Relaxed structures from a DFT study of the aqueous equilibrium [Co(C6H6O7)(H2O)3] ⇌ [Co(C6H5O7)(H2O)3]⁻ + H⁺; ligand, in any protonation state: citrate

They can include metastable forms and fragments. Learned potentials proposed many of the starting structures.

A dissolved species (6 C, 1 Co, 16 H and 12 O atoms, quartet), relaxed in B3LYP-D4 in a continuum of water:
35
pbc="F F F"
Co 1.619 0.046 1.796
O -2.091 -1.347 -0.876
C -1.607 -0.094 -1.379
C -2.632 0.47 -2.394
C -3.023 -0.48 -3.51
O -3.209 -1.753 -3.17
O -3.213 -0.119 -4.66
C -0.238 -0.308 -2.039
C 0.931 -0.465 -1.076
O 0.664 -0.726 0.142
O 2.095 -0.319 -1.525
C -1.518 0.903 -0.193
O -0.89 1.974 -0.38
O -2.102 0.555 0.87
H -3.567 0.703 -1.855
H -2.261 1.4 -2.842
H -0.283 -1.208 -2.674
H -0.007 0.532 -2.708
O -0.237 0.225 2.814
O 1.345 2.044 1.124
O 3.48 -0.078 0.726
O 1.809 -1.912 2.666
O 2.741 0.695 3.493
H -2.482 -1.141 -0.002
H -2.948 -1.871 -2.212
H -0.476 -0.548 3.348
H -0.987 0.361 2.177
H 0.521 2.116 0.573
H 2.067 2.365 0.561
H 3.137 -0.158 -0.211
H 4.018 0.728 0.75
H 1.3 -2.59 2.193
H 2.719 -2.251 2.695
H 3.056 1.612 3.437
H 2.268 0.638 4.34

A dissolved species (6 C, 1 Co, 12 H and 10 O atoms, quartet), relaxed in B3LYP-D4 in a continuum of water:
29
pbc="F F F"
Co -0.345 1.412 -0.784
O 0.676 0.156 0.634
C -0.125 -1.038 0.736
C -1.291 -0.741 1.688
C -2.237 0.425 1.382
O -1.925 1.307 0.508
O -3.288 0.48 2.051
C 0.721 -2.177 1.319
C 1.928 -2.505 0.479
O 2.342 -3.759 0.605
O 2.498 -1.687 -0.231
C -0.663 -1.417 -0.68
O -1.036 -2.584 -0.882
O -0.698 -0.476 -1.541
H -1.901 -1.649 1.794
H -0.866 -0.534 2.685
H 1.099 -1.869 2.309
H 0.112 -3.076 1.469
O -1.508 2.449 -2.241
O 1.381 1.573 -2.047
O 0.332 3.223 0.121
H 1.534 -0.113 0.24
H 3.155 -3.898 0.081
H -1.036 2.697 -3.053
H -1.945 3.261 -1.937
H 1.378 2.305 -2.684
H 1.55 0.774 -2.57
H 0.262 4.03 -0.414
H -0.104 3.431 0.963

A dissolved species (6 C, 1 Co, 14 H and 11 O atoms, quartet), relaxed in B3LYP-D4 in a continuum of water:
32
pbc="F F F"
Co 1.464 0.293 -0.514
O -0.037 -0.731 0.573
C -1.426 -0.713 0.183
C -1.571 -1.005 -1.322
C -1.016 0.062 -2.27
O 0.151 0.54 -2.04
O -1.702 0.402 -3.253
C -2.007 0.666 0.524
C -1.815 1.065 1.97
O -2.563 0.449 2.868
O -1.01 1.921 2.321
C -2.105 -1.882 0.967
O -1.448 -2.943 1.016
O -3.237 -1.67 1.49
H -2.632 -1.163 -1.555
H -1.038 -1.945 -1.536
H -3.08 0.651 0.291
H -1.531 1.431 -0.099
O 2.755 -0.218 1.101
O 2.997 1.308 -1.604
O 2.166 -1.53 -1.419
O 0.98 2.163 0.424
H 0.185 -1.669 0.735
H -3.046 -0.318 2.428
H 3.705 -0.108 0.939
H 2.576 0.258 1.929
H 3.907 1.122 -1.321
H 2.928 2.277 -1.627
H 2.625 -1.409 -2.266
H 2.768 -2.064 -0.875
H 0.307 2.138 1.147
H 1.75 2.621 0.796

A dissolved species (6 C, 1 Co, 12 H and 10 O atoms, quartet), relaxed in B3LYP-D4 in a continuum of water:
29
pbc="F F F"
Co -0.338 1.444 -0.767
O 0.681 0.097 0.565
C -0.18 -1.053 0.68
C -1.28 -0.718 1.697
C -2.176 0.503 1.462
O -1.843 1.403 0.614
O -3.203 0.585 2.165
C 0.63 -2.252 1.192
C 1.778 -2.616 0.287
O 2.126 -3.894 0.351
O 2.361 -1.806 -0.422
C -0.809 -1.365 -0.715
O -1.252 -2.505 -0.927
O -0.843 -0.397 -1.547
H -1.932 -1.595 1.814
H -0.795 -0.558 2.675
H 1.068 -1.993 2.171
H -0.019 -3.122 1.346
O -1.514 2.595 -2.123
O 1.29 1.543 -2.165
O 0.481 3.201 0.136
H 1.502 -0.21 0.122
H 2.906 -4.058 -0.215
H -1.116 2.749 -2.996
H -1.783 3.472 -1.804
H 1.903 0.791 -2.12
H 1.849 2.335 -2.11
H 0.402 4.023 -0.375
H 0.106 3.402 1.009

A dissolved species with 12 outer waters (6 C, 1 Co, 36 H and 22 O atoms, quartet), relaxed in B3LYP-D4 in a continuum of water:
65
pbc="F F F"
Co -0.502 0.866 0.38
O 0.525 -0.382 1.829
C -0.21 -1.618 1.913
C -1.431 -1.404 2.817
C -2.433 -0.312 2.45
O -2.073 0.671 1.719
O -3.58 -0.387 2.945
C 0.685 -2.71 2.518
C 1.858 -3.035 1.627
O 2.247 -4.281 1.65
O 2.405 -2.163 0.942
C -0.665 -2.026 0.481
O -0.871 -3.228 0.238
O -0.802 -1.072 -0.354
H -1.974 -2.354 2.914
H -1.062 -1.146 3.825
H 1.085 -2.343 3.477
H 0.105 -3.616 2.724
O -1.804 1.675 -1.061
O 1.266 1.143 -0.841
O -0.007 2.764 1.221
H 1.406 -0.613 1.461
H 3.025 -4.462 0.996
H -1.307 2.18 -1.746
H -2.471 2.291 -0.657
H 1.695 0.311 -1.168
H 1.946 1.602 -0.29
H -0.086 3.508 0.563
H -0.615 2.993 1.966
O 2.886 -4.066 -2.328
H 2.964 -3.094 -2.308
H 1.911 -4.213 -2.232
O -5.106 1.645 1.868
H -5.495 2.141 2.604
H -4.56 0.935 2.294
O 2.743 2.442 1.059
H 1.843 2.707 1.352
H 3.19 3.27 0.829
O -0.173 -1.568 -2.931
H -0.482 -0.893 -3.553
H -0.57 -1.342 -2.053
O 2.317 -1.215 -1.731
H 1.481 -1.413 -2.212
H 2.238 -1.656 -0.862
O 0.13 -4.251 -2.169
H -0.03 -3.448 -2.705
H -0.224 -3.985 -1.291
O 4.071 -4.874 -0.05
H 4.887 -4.359 0.046
H 3.674 -4.583 -0.92
O 0.621 2.923 -5.316
H 0.239 2.166 -5.788
H 1.569 2.88 -5.518
O -0.209 4.718 -0.624
H -0.06 4.188 -1.444
H 0.53 5.345 -0.586
O -1.931 3.022 3.14
H -2.252 2.216 2.678
H -2.598 3.701 2.96
O -3.666 3.236 0.135
H -3.2 3.893 0.675
H -4.16 2.677 0.787
O 0.085 2.888 -2.611
H 0.301 2.872 -3.573
H 0.679 2.246 -2.161

A dissolved species with 12 outer waters (6 C, 1 Co, 40 H and 24 O atoms, quartet), relaxed in B3LYP-D4 in a continuum of water:
71
pbc="F F F"
Co 1.017 0.053 1.003
O -2.242 -2.141 -1.83
C -1.816 -0.915 -2.447
C -2.733 -0.626 -3.662
C -2.836 -1.75 -4.675
O -2.941 -2.985 -4.192
O -2.873 -1.56 -5.879
C -0.356 -1.044 -2.889
C 0.682 -1.06 -1.779
O 0.283 -1.083 -0.58
O 1.901 -1.03 -2.11
C -2.039 0.231 -1.423
O -1.547 1.356 -1.674
O -2.745 -0.07 -0.419
H -3.759 -0.454 -3.294
H -2.404 0.282 -4.182
H -0.236 -1.963 -3.486
H -0.103 -0.211 -3.56
O -1.015 -0.236 1.757
O 0.706 1.784 -0.167
O 3.025 -0.061 0.121
O 1.485 -1.582 2.316
O 1.554 1.431 2.507
H -2.798 -1.863 -1.069
H -2.834 -2.958 -3.203
H -1.088 -1.215 1.869
H -1.665 -0.037 1.048
H 0.026 1.688 -0.866
H 1.538 2.117 -0.575
H 2.775 -0.482 -0.747
H 3.307 0.851 -0.131
H 0.8 -2.289 2.233
H 2.374 -1.97 2.118
H 0.914 2.199 2.487
H 1.488 1.036 3.404
O -2.106 3.274 0.372
H -1.891 2.65 -0.356
H -2.862 2.834 0.819
O 3.246 2.467 -0.901
H 3.546 2.445 -1.85
H 3.624 3.27 -0.513
O -0.795 -2.97 1.946
H -1.223 -3.559 2.585
H -0.818 -3.436 1.069
O -0.196 3.467 2.41
H -0.748 3.403 3.225
H -0.832 3.367 1.662
O 1.267 -0.246 4.705
H 1.895 -0.465 5.409
H 1.416 -0.9 3.982
O 2.716 0.091 -4.43
H 2.398 -0.386 -3.62
H 3.282 -0.544 -4.895
O 3.978 2.317 -3.497
H 4.934 2.189 -3.594
H 3.568 1.491 -3.866
O -1.653 3.078 4.732
H -1.633 2.086 4.667
H -2.589 3.318 4.662
O -1.444 0.385 4.444
H -0.532 0.156 4.724
H -1.413 0.24 3.472
O -4.13 1.573 1.321
H -3.673 0.959 0.699
H -3.933 1.222 2.203
O 4.011 -2.189 1.546
H 4.681 -1.986 2.216
H 3.907 -1.363 1.02
O -0.788 -4.117 -0.518
H -1.189 -3.403 -1.064
H 0.134 -4.166 -0.812

A dissolved species (6 C, 1 Co, 11 H and 10 O atoms, charge -1, quartet), relaxed in B3LYP-D4 in a continuum of water:
28
pbc="F F F"
Co 1.253 -0.765 -0.321
O -0.024 0.503 0.785
C -1.292 0.483 0.105
C -2.073 1.747 0.498
C -1.308 3.053 0.245
O -1.956 4.086 -0.038
O -0.038 3.011 0.374
C -2.05 -0.776 0.541
C -1.39 -2.144 0.331
O -0.141 -2.228 0.06
O -2.118 -3.149 0.474
C -1.049 0.447 -1.437
O 0.113 0.078 -1.821
O -1.982 0.75 -2.199
H -3.04 1.773 -0.018
H -2.278 1.698 1.581
H -3.033 -0.797 0.049
H -2.246 -0.694 1.624
O 2.742 0.76 -0.652
O 2.401 -1.366 1.386
O 2.368 -2.059 -1.603
H 1.926 -1.971 1.978
H 3.494 0.755 -0.038
H 2.7 -2.872 -1.191
H 0.255 1.473 0.721
H 2.375 1.658 -0.602
H 3.14 -1.651 -2.028
H 3.249 -1.801 1.198

A dissolved species (6 C, 1 Co, 9 H and 9 O atoms, charge -1, quartet), relaxed in B3LYP-D4 in a continuum of water:
25
pbc="F F F"
Co 1.465 0.591 0.808
O -0.604 0.072 0.691
C -0.767 -0.418 -0.649
C -2.253 -0.333 -1.031
C -2.863 1.065 -0.854
O -2.39 1.783 0.09
O -3.801 1.411 -1.606
C -0.288 -1.875 -0.688
C 1.105 -2.221 -0.151
O 1.795 -1.353 0.5
O 1.514 -3.381 -0.347
C 0.089 0.462 -1.612
O 1.024 1.154 -1.066
O -0.146 0.445 -2.828
H -2.814 -1.014 -0.368
H -2.402 -0.681 -2.06
H -0.994 -2.476 -0.092
H -0.354 -2.254 -1.718
O 3.492 1.073 0.969
O 0.947 1.69 2.465
H -1.222 0.871 0.72
H 4.076 0.323 1.173
H 3.743 1.777 1.59
H 1.575 1.751 3.203
H 0.073 1.537 2.861

A dissolved species (6 C, 1 Co, 13 H and 11 O atoms, charge -1, quartet), relaxed in B3LYP-D4 in a continuum of water:
31
pbc="F F F"
Co -0.071 -1.95 -0.163
O -1.065 1.265 0.669
C -0.004 1.631 -0.218
C 1.355 1.555 0.517
C 1.635 0.231 1.225
O 1.518 -0.849 0.544
O 2.01 0.251 2.415
C -0.251 3.072 -0.715
C -0.485 4.109 0.395
O -1.087 3.721 1.448
O -0.107 5.288 0.189
C 0.003 0.67 -1.436
O -0.713 -0.386 -1.364
O 0.707 0.977 -2.415
H 2.16 1.719 -0.217
H 1.41 2.366 1.256
H -1.16 3.077 -1.342
H 0.582 3.399 -1.347
O -1.684 -3.149 -0.915
O 1.259 -2.671 -1.698
O -1.291 -1.253 1.439
O 0.512 -3.718 0.907
H -1.787 -4.017 -0.492
H -1.303 -0.272 1.254
H 1.445 -3.705 1.178
H 1.539 -1.959 -2.297
H -1.236 2.092 1.205
H 0.012 -3.867 1.725
H 0.87 -3.348 -2.275
H -2.559 -2.731 -0.862
H -2.213 -1.55 1.39

A dissolved species (6 C, 1 Co, 11 H and 10 O atoms, charge -1, quartet), relaxed in B3LYP-D4 in a continuum of water:
28
pbc="F F F"
Co 1.234 -0.755 -0.417
O 0.007 0.435 0.825
C -1.275 0.495 0.175
C -2.027 1.731 0.695
C -1.245 3.044 0.546
O 0.026 2.971 0.648
O -1.881 4.107 0.371
C -2.047 -0.785 0.517
C -1.419 -2.14 0.17
O -0.18 -2.221 -0.141
O -2.163 -3.141 0.244
C -1.065 0.59 -1.369
O 0.083 0.24 -1.809
O -2.01 0.969 -2.081
H -3.002 1.818 0.202
H -2.213 1.589 1.773
H -3.042 -0.744 0.05
H -2.215 -0.796 1.608
O 2.768 0.741 -0.731
O 2.409 -1.45 1.227
O 2.3 -1.975 -1.813
H 1.93 -2.021 1.849
H 3.485 0.737 -0.077
H 3.183 -1.651 -2.049
H 0.301 1.402 0.845
H 2.41 1.644 -0.712
H 2.426 -2.901 -1.549
H 3.222 -1.932 1.004

A dissolved species (6 C, 1 Co, 13 H and 11 O atoms, charge -1, quartet), relaxed in B3LYP-D4 in a continuum of water:
31
pbc="F F F"
Co -0.262 0.875 -1.434
O -0.451 -0.586 0.095
C 0.717 -0.915 0.836
C 0.653 -0.23 2.227
C 0.283 1.244 2.075
O 1.22 2.057 1.812
O -0.937 1.57 2.132
C 0.81 -2.448 0.983
C -0.486 -3.117 1.469
O -0.396 -4.134 2.192
O -1.588 -2.616 1.064
C 1.926 -0.412 0.005
O 1.655 0.215 -1.077
O 3.076 -0.655 0.41
H -0.112 -0.743 2.827
H 1.627 -0.336 2.723
H 1.031 -2.887 -0.005
H 1.637 -2.711 1.653
O -1.158 -0.661 -2.606
O -0.149 1.933 -3.255
O 0.563 2.797 -0.679
O -1.988 1.705 -0.444
H -1.147 -1.274 0.35
H -1.572 -1.367 -2.084
H -1.813 -0.408 -3.277
H -0.816 1.73 -3.932
H -0.1 2.901 -3.212
H 0.844 2.666 0.266
H 1.387 2.987 -1.153
H -1.718 1.734 0.509
H -2.735 1.086 -0.468

A dissolved species (6 C, 1 Co, 13 H and 11 O atoms, charge -1, quartet), relaxed in B3LYP-D4 in a continuum of water:
31
pbc="F F F"
Co -1.708 -0.651 -0.512
O 0.74 0.447 1.87
C 1.773 0.748 0.93
C 2.237 -0.53 0.183
C 1.197 -1.199 -0.71
O 0.112 -1.586 -0.153
O 1.425 -1.339 -1.934
C 1.349 1.9 -0.016
C 0.152 1.628 -0.922
O -0.937 1.265 -0.356
O 0.266 1.762 -2.162
C 2.998 1.261 1.768
O 4.039 1.596 1.159
O 2.816 1.291 3.017
H 3.116 -0.28 -0.422
H 2.541 -1.265 0.946
H 1.09 2.766 0.615
H 2.208 2.178 -0.637
O -2.632 -2.568 -0.583
O -3.646 0.164 -0.853
O -1.184 -0.614 -2.611
O -1.851 -0.477 1.647
H -0.885 0.314 -2.74
H -1.994 -3.296 -0.509
H -4.291 0.021 -0.141
H -1.888 -1.336 2.097
H 1.156 0.663 2.736
H -0.937 -0.134 1.818
H -3.626 1.125 -0.993
H -3.307 -2.747 0.093
H -0.329 -1.105 -2.622

A dissolved species (6 C, 1 Co, 9 H and 9 O atoms, charge -1, quartet), relaxed in B3LYP-D4 in a continuum of water:
25
pbc="F F F"
Co -0.141 0.692 1.635
O -0.289 -0.877 0.191
C 0.172 -0.274 -1.028
C 1.706 -0.283 -1.015
C 2.449 0.293 0.195
O 1.814 0.616 1.267
O 3.685 0.402 0.099
C -0.358 -1.092 -2.217
C -1.881 -1.282 -2.212
O -2.478 -1.386 -3.308
O -2.447 -1.358 -1.07
C -0.362 1.19 -1.1
O -0.746 1.708 0.012
O -0.377 1.783 -2.187
H 2.037 -1.332 -1.095
H 2.083 0.228 -1.913
H -0.037 -0.64 -3.163
H 0.091 -2.099 -2.164
O -0.258 2.24 3.028
O -1.249 -0.542 2.855
H 0.022 2.035 3.935
H -1.172 -0.444 3.818
H -1.24 -1.14 -0.027
H 0.208 3.059 2.791
H -1.23 -1.496 2.674
